Relaxed point defects in GaInSb2 (I-42d)

Each is one defect in a periodic cell, named by the atoms that it adds and removes. Nearby atoms may have rearranged, and its site needn't be the most stable one. Unless it was free, the lattice is the bulk crystal's, which may come from another functional.

One interstitial In atom (Ga12In13Sb24, charge +2, atomic moments summing to 0.6 μB), relaxed in r2SCAN:
49
Lattice="3.176 -9.5281 -6.3123 3.176 9.5281 -6.3123 9.5281 -3.176 6.3123" pbc="T T T"
Ga 6.367 -3.155 -9.49
In 9.523 -0.006 -9.469
Ga 6.353 3.156 -9.466
Sb 4.816 -4.586 -7.881
Sb 7.917 -1.709 -7.893
Sb 4.741 1.716 -7.917
In 6.336 -6.369 -6.298
Ga 3.195 -3.182 -6.334
Ga 9.506 -3.138 -6.337
In 6.336 0.018 -6.333
In 12.684 0.018 -6.306
Ga 3.227 3.184 -6.327
Ga 9.497 3.175 -6.317
In 6.359 6.354 -6.294
Sb 8.128 -4.802 -4.773
Sb 4.649 -1.613 -4.752
Sb 10.968 -1.59 -4.753
Sb 8.041 1.606 -4.753
Sb 4.619 -7.948 -4.719
Sb 14.446 -4.744 -4.726
Sb 4.619 4.778 -4.722
In 6.286 -3.343 -3.265
In 12.69 -3.171 -3.189
Ga 9.512 0.013 -3.24
In 6.34 3.184 -3.168
Ga 9.521 6.36 -3.151
Ga 9.455 -6.295 -3.053
Ga 3.312 -0.141 -3.035
Sb 7.85 -1.508 -1.679
Sb 11.182 1.563 -1.704
Sb 7.905 -7.806 -1.554
Sb 4.728 -4.924 -1.559
Sb 11.149 -4.903 -1.582
Sb 4.78 1.473 -1.56
Sb 7.89 4.948 -1.604
Sb 11.073 -11.267 -1.545
Sb 1.585 -1.439 -1.523
Ga 12.686 -12.675 0.012
In 9.519 -3.264 0.014
Ga 6.306 0.002 0.005
In 9.523 3.299 -0.038
In 9.594 -0.027 0.096
Sb 11.308 -7.972 1.536
Sb 7.749 -4.774 1.595
Sb 4.905 -1.591 1.6
Sb 7.777 1.642 1.637
Sb 11.364 -1.691 1.678
In 9.688 -6.241 3.009
In 9.571 -0.031 3.303

Sb in place of one Ga atom (Ga23In24Sb49, charge +2), relaxed in r2SCAN:
96
Lattice="-9.5281 -9.5281 -6.3123 9.5281 -9.5281 -6.3123 6.3521 -6.3521 12.6245" pbc="T T T"
Sb 1.556 -17.368 -10.927
Ga -0.064 -15.832 -9.419
Sb -1.587 -17.321 -7.852
Sb 1.592 -14.432 -7.883
In 6.306 -12.754 -6.361
Ga -3.184 -15.867 -6.288
Ga 3.175 -15.886 -6.309
In -0.005 -12.701 -6.301
Sb -9.526 -9.527 -6.309
Ga 3.153 -9.533 -6.315
Sb 4.614 -20.634 -4.741
Sb 1.738 -17.462 -4.727
Sb -1.726 -14.292 -4.728
Sb 4.614 -14.304 -4.722
Sb -4.586 -11.115 -4.739
Sb 1.731 -11.118 -4.731
Sb -1.724 -7.941 -4.736
Sb 4.591 -7.941 -4.74
Sb 7.976 -11.21 -4.615
Ga 3.182 -19.05 -3.152
In 6.356 -15.887 -3.151
Ga 3.174 -12.703 -3.158
In 0.003 -9.527 -3.155
Ga -3.177 -6.368 -3.168
In 0.006 -15.875 -3.15
Ga 9.594 -12.753 -3.11
Ga -3.158 -12.708 -3.146
In -6.292 -9.598 -3.097
In 6.292 -9.462 -3.092
Ga 3.166 -6.347 -3.144
Sb 1.583 -20.489 -1.588
Sb 4.76 -17.608 -1.578
Sb 7.936 -14.15 -1.574
Sb -4.757 -14.146 -1.585
Sb 1.594 -14.144 -1.58
Sb -1.584 -11.252 -1.581
Sb 4.756 -11.272 -1.571
Sb -4.756 -7.789 -1.571
Sb 1.593 -7.803 -1.579
Sb -1.589 -4.936 -1.577
Sb 4.775 -4.914 -1.588
Sb 11.118 -11.266 -1.541
Ga -0.002 -19.047 -0.004
Ga 6.357 -19.034 -0.003
In -3.169 -15.884 -0.025
In 3.181 -15.868 0.001
In 9.534 -15.888 -0.001
Ga 0.017 -12.685 -0.016
Ga 6.359 -12.7 0.004
In -3.164 -9.529 0.002
In 3.18 -9.524 0.008
In 9.531 -9.53 0.035
Ga 0.005 -6.373 -0.001
In 3.132 -22.185 0.056
In 3.225 -3.224 0.06
Sb -1.438 -14.287 1.54
Sb 4.91 -20.617 1.573
Sb 1.449 -17.471 1.572
Sb 7.799 -17.461 1.579
Sb 4.917 -14.291 1.573
Sb 11.256 -14.287 1.579
Sb 1.449 -11.114 1.575
Sb 7.795 -11.122 1.586
Sb -1.446 -7.937 1.58
Sb 4.913 -7.944 1.58
Sb 1.449 -4.79 1.578
In 9.515 -19.064 3.143
Ga 12.658 -15.952 3.112
Ga 0.046 -15.814 3.112
In 3.192 -12.693 3.139
In -3.11 -12.649 3.101
Ga 0.016 -9.516 3.143
In 3.177 -19.04 3.169
Ga 6.354 -15.876 3.153
In 9.524 -12.708 3.165
Ga 6.356 -9.531 3.157
In 3.192 -6.365 3.167
Sb -1.486 -17.433 4.618
Sb 14.191 -14.329 4.615
Sb 4.777 -17.321 4.731
Sb 11.092 -17.332 4.736
Sb 1.616 -14.431 4.729
Sb 7.936 -14.437 4.73
Sb 4.773 -10.976 4.729
Sb -1.58 -10.943 4.731
Sb 1.589 -8.081 4.729
Sb 7.945 -8.087 4.724
Ga 3.2 -15.877 6.308
In 0.052 -12.659 6.255
In 6.351 -12.706 6.31
Ga 3.171 -9.541 6.286
Ga 3.197 -3.196 6.323
Sb 1.743 -11.107 7.897
Sb 8.097 -11.12 7.879
Sb 4.62 -7.944 7.853
In 6.291 -9.586 9.412

Sb in place of one In atom (Ga24In23Sb49, charge +2), relaxed in r2SCAN:
96
Lattice="-9.5281 -9.5281 -6.3123 9.5281 -9.5281 -6.3123 6.3521 -6.3521 12.6245" pbc="T T T"
Sb 1.454 -17.473 -11.084
Ga 0.066 -15.877 -9.493
Sb -1.619 -17.304 -7.92
Sb 1.594 -14.412 -7.907
Ga 3.2 -15.865 -6.388
Sb 0.009 -19.058 -6.309
In -6.333 -12.708 -6.313
In 0.01 -12.685 -6.315
In 6.336 -12.731 -6.334
Ga 3.205 -22.244 -6.248
Sb 8.078 -11.125 -4.768
Sb 4.656 -20.638 -4.73
Sb 1.764 -17.429 -4.71
Sb -1.728 -14.265 -4.732
Sb 4.609 -14.322 -4.73
Sb -4.613 -11.116 -4.736
Sb 1.737 -11.103 -4.738
Sb -1.722 -7.936 -4.736
Sb 4.63 -7.94 -4.726
In 6.356 -15.906 -3.168
Ga 3.165 -12.715 -3.178
Ga 9.476 -12.716 -3.179
In 6.331 -9.594 -3.182
In -6.32 -9.473 -3.189
In 0.007 -9.518 -3.153
Ga -3.153 -6.335 -3.172
Ga 3.193 -19.115 -3.134
In -0.05 -15.854 -3.125
Ga -3.172 -12.683 -3.143
Ga 3.184 -6.359 -3.148
Sb 4.758 -17.616 -1.583
Sb 1.605 -14.156 -1.581
Sb 7.947 -14.175 -1.587
Sb -4.775 -14.124 -1.586
Sb -1.573 -11.257 -1.581
Sb 4.734 -11.267 -1.582
Sb 11.158 -11.285 -1.61
Sb -4.724 -7.796 -1.591
Sb 1.593 -7.785 -1.571
Sb -1.576 -4.903 -1.585
Sb 4.79 -4.924 -1.587
Sb 1.594 -20.505 -1.55
Ga 6.339 -12.726 -0.062
Ga 6.356 -19.075 -0.004
Ga 0.014 -19.049 0.025
In -3.189 -15.855 0.022
In 3.196 -15.875 0.008
In 9.532 -15.904 0
Ga 0.003 -12.71 -0.007
In -3.144 -9.524 0.001
In 3.155 -9.531 0.006
Ga 0.004 -6.337 0.003
Ga 6.337 -6.338 0.063
Sb 4.909 -20.658 1.589
Sb 1.464 -17.46 1.587
Sb 7.788 -17.475 1.57
Sb -1.432 -14.289 1.575
Sb 4.934 -14.272 1.589
Sb 11.268 -14.321 1.576
Sb 7.777 -11.15 1.606
Sb 1.442 -11.128 1.577
Sb -1.424 -7.935 1.576
Sb 4.885 -7.939 1.584
Sb 1.459 -4.748 1.584
In 9.549 -19.048 3.128
In 3.194 -19.051 3.164
Ga 0.011 -15.876 3.156
Ga 6.365 -15.884 3.156
Ga 12.721 -15.901 3.162
In -3.152 -12.714 3.167
In 3.178 -12.7 3.157
In 9.591 -12.735 3.186
Ga 0.007 -9.532 3.153
Ga 6.344 -9.468 3.18
In 3.164 -6.344 3.175
Sb -1.566 -17.331 4.726
Sb 4.768 -17.314 4.737
Sb 11.118 -17.327 4.728
Sb 1.597 -14.436 4.729
Sb 7.941 -14.431 4.732
Sb 14.299 -14.441 4.723
Sb -1.578 -10.971 4.729
Sb 4.787 -10.978 4.723
Sb 1.593 -8.092 4.729
Sb 7.94 -8.074 4.766
Ga 3.182 -15.867 6.314
Ga 9.542 -15.88 6.308
In 0.024 -12.691 6.299
In 6.367 -12.699 6.323
In 12.726 -12.726 6.323
Ga 3.196 -9.518 6.3
Sb 1.754 -11.11 7.874
Sb 8.1 -11.115 7.899
Sb 4.632 -7.944 7.886
In 6.365 -9.525 9.468
Ga 6.36 -6.363 12.599

Ga in place of one Sb atom (Ga25In24Sb47, charge -2), relaxed in r2SCAN:
96
Lattice="-9.5281 -9.5281 -6.3123 9.5281 -9.5281 -6.3123 6.3521 -6.3521 12.6245" pbc="T T T"
Ga 0.108 -18.917 -12.511
Ga 1.386 -17.474 -11.041
Ga 0.115 -16.017 -9.58
Sb -1.572 -17.289 -7.904
Sb 1.556 -14.462 -7.913
Ga 3.177 -15.881 -6.345
In -6.342 -12.665 -6.315
In 0.014 -12.715 -6.322
In 6.362 -12.7 -6.283
Ga -3.207 -9.536 -6.316
Ga 3.191 -9.529 -6.31
Sb 1.728 -17.474 -4.757
Sb 8.111 -11.097 -4.765
Sb 4.627 -20.654 -4.731
Sb -1.732 -14.294 -4.736
Sb 4.609 -14.304 -4.741
Sb -4.641 -11.087 -4.693
Sb 1.73 -11.109 -4.732
Sb -1.752 -7.941 -4.731
Sb 4.642 -7.942 -4.733
In -6.507 -9.393 -3.316
Ga 3.174 -19.055 -3.166
In 0.008 -15.887 -3.168
In 6.349 -15.879 -3.157
Ga -3.177 -12.696 -3.166
Ga 3.179 -12.707 -3.158
Ga 9.531 -12.674 -3.151
In -0.008 -9.523 -3.153
Ga 3.191 -6.354 -3.157
In 6.394 -9.533 -3.149
Ga -3.206 -6.343 -3.145
Sb 1.597 -20.504 -1.575
Sb 4.765 -17.619 -1.58
Sb 1.589 -14.151 -1.576
Sb -4.76 -14.143 -1.575
Sb 7.947 -14.146 -1.587
Sb -1.591 -11.26 -1.572
Sb 4.768 -11.255 -1.585
Sb 11.158 -11.241 -1.608
Sb -4.791 -7.832 -1.61
Sb 1.592 -7.793 -1.577
Sb -1.593 -4.903 -1.584
Sb 4.764 -4.9 -1.572
In 3.216 -22.226 0.004
Ga 0.005 -19.055 0
Ga 6.349 -19.086 -0.006
In -3.173 -15.872 0.016
In 3.178 -15.889 0.007
In 9.514 -15.889 0.005
Ga -0.002 -12.707 0.009
Ga 6.355 -12.707 -0.004
Ga 12.689 -12.698 -0.002
In -3.191 -9.511 -0.003
In 3.179 -9.532 0.006
In 9.526 -9.538 -0.043
Ga 6.355 -6.366 -0.003
Ga 0.003 -6.336 0
Sb 4.938 -20.661 1.611
Sb 1.435 -17.462 1.588
Sb 7.796 -17.49 1.581
Sb -1.445 -14.285 1.598
Sb 4.911 -14.291 1.58
Sb 11.252 -14.301 1.572
Sb 1.447 -11.117 1.586
Sb 7.804 -11.115 1.572
Sb -1.437 -7.934 1.573
Sb 4.9 -7.935 1.588
Sb 1.45 -4.744 1.574
In 3.187 -19.064 3.141
In 9.537 -19.097 3.163
Ga 0.003 -15.878 3.189
Ga 6.354 -15.895 3.157
Ga 12.703 -15.871 3.164
In -3.182 -12.697 3.204
In 3.165 -12.725 3.177
In 9.532 -12.706 3.159
Ga -0.017 -9.534 3.168
Ga 6.354 -9.533 3.156
In 3.164 -6.343 3.164
Sb 4.758 -17.325 4.741
Sb 11.118 -17.337 4.73
Sb 14.3 -14.47 4.749
Sb 7.938 -14.44 4.736
Sb 4.766 -10.975 4.736
Sb 1.587 -8.089 4.737
Sb 7.939 -8.079 4.734
Sb -1.615 -17.293 4.759
Sb 1.556 -14.402 4.768
Sb -1.547 -10.994 4.765
In 6.347 -12.712 6.325
Ga 3.172 -9.539 6.328
In -0.159 -12.846 6.482
Sb 1.71 -11.146 7.851
Sb 8.085 -11.117 7.891
Sb 4.621 -7.942 7.893
In 6.368 -9.515 9.488

In in place of one Sb atom (Ga24In25Sb47, charge -2), relaxed in r2SCAN:
96
Lattice="-9.5281 -9.5281 -6.3123 9.5281 -9.5281 -6.3123 6.3521 -6.3521 12.6245" pbc="T T T"
In 1.391 -17.469 -11.04
Ga 0.042 -15.929 -9.494
Sb -1.599 -17.284 -7.871
Sb 1.555 -14.425 -7.881
Ga 3.169 -15.884 -6.339
In -6.341 -12.665 -6.315
In 0.016 -12.689 -6.295
In 6.342 -12.716 -6.284
Ga 3.193 -9.522 -6.309
Sb 1.731 -17.48 -4.754
Sb 8.089 -11.119 -4.77
Sb 4.627 -20.653 -4.731
Sb -1.719 -14.304 -4.733
Sb 4.594 -14.31 -4.737
Sb -4.606 -11.113 -4.703
Sb 1.738 -11.091 -4.716
Sb -1.748 -7.94 -4.73
Sb 4.645 -7.938 -4.734
Ga 3.177 -19.056 -3.165
In 0.017 -15.892 -3.165
In 6.346 -15.875 -3.158
Ga -3.16 -12.711 -3.165
Ga 3.182 -12.701 -3.153
Ga 9.536 -12.672 -3.157
In -6.415 -9.463 -3.242
In 6.398 -9.524 -3.154
Ga 3.196 -6.353 -3.155
In -0.005 -9.514 -3.145
Ga -3.195 -6.344 -3.143
Sb 1.602 -20.505 -1.575
Sb 4.766 -17.618 -1.582
Sb -4.76 -14.136 -1.572
Sb 1.593 -14.149 -1.576
Sb 7.946 -14.139 -1.597
Sb -1.587 -11.259 -1.571
Sb 11.157 -11.256 -1.586
Sb 4.775 -11.249 -1.585
Sb -4.763 -7.824 -1.58
Sb 1.596 -7.784 -1.574
Sb -1.59 -4.895 -1.588
Sb 4.766 -4.896 -1.57
Ga 6.397 -25.348 0.027
In 3.219 -22.227 0.006
Ga 0.007 -19.059 -0.005
Ga 6.352 -19.08 -0.008
In -3.162 -15.861 0.009
In 3.181 -15.889 0.004
In 9.504 -15.884 -0.004
Ga 0.005 -12.703 0.007
Ga 6.364 -12.702 -0.008
Ga 12.685 -12.709 0.014
In -3.17 -9.51 0.017
In 3.18 -9.531 0.002
In 9.528 -9.533 -0.038
Ga 6.333 -6.365 0.022
Ga 0.009 -6.321 -0.005
Sb 4.913 -20.629 1.611
Sb 1.426 -17.452 1.579
Sb 7.796 -17.489 1.577
Sb -1.44 -14.276 1.596
Sb 4.925 -14.294 1.566
Sb 11.236 -14.307 1.571
Sb 1.451 -11.112 1.584
Sb 7.804 -11.111 1.572
Sb -1.424 -7.913 1.573
Sb 4.884 -7.936 1.604
Sb 1.457 -4.74 1.575
In 3.169 -19.044 3.14
In 9.534 -19.092 3.159
Ga 0 -15.874 3.181
Ga 6.356 -15.897 3.153
Ga 12.681 -15.874 3.152
In -3.179 -12.696 3.199
In 3.185 -12.725 3.154
In 9.53 -12.702 3.161
Ga -0.008 -9.513 3.155
Ga 6.354 -9.533 3.158
In 3.158 -6.339 3.177
Sb -1.612 -17.327 4.724
Sb 4.762 -17.325 4.739
Sb 11.114 -17.339 4.734
Sb 14.275 -14.47 4.719
Sb 1.584 -14.406 4.739
Sb 7.94 -14.444 4.73
Sb -1.546 -10.969 4.74
Sb 4.767 -10.977 4.735
Sb 1.587 -8.088 4.747
Sb 7.942 -8.08 4.732
Ga 3.157 -15.884 6.305
In 6.348 -12.721 6.316
Ga 3.199 -9.516 6.33
In -0.069 -12.768 6.409
Sb 1.746 -11.114 7.858
Sb 8.093 -11.134 7.874
Sb 4.636 -7.92 7.892
In 6.37 -9.535 9.455
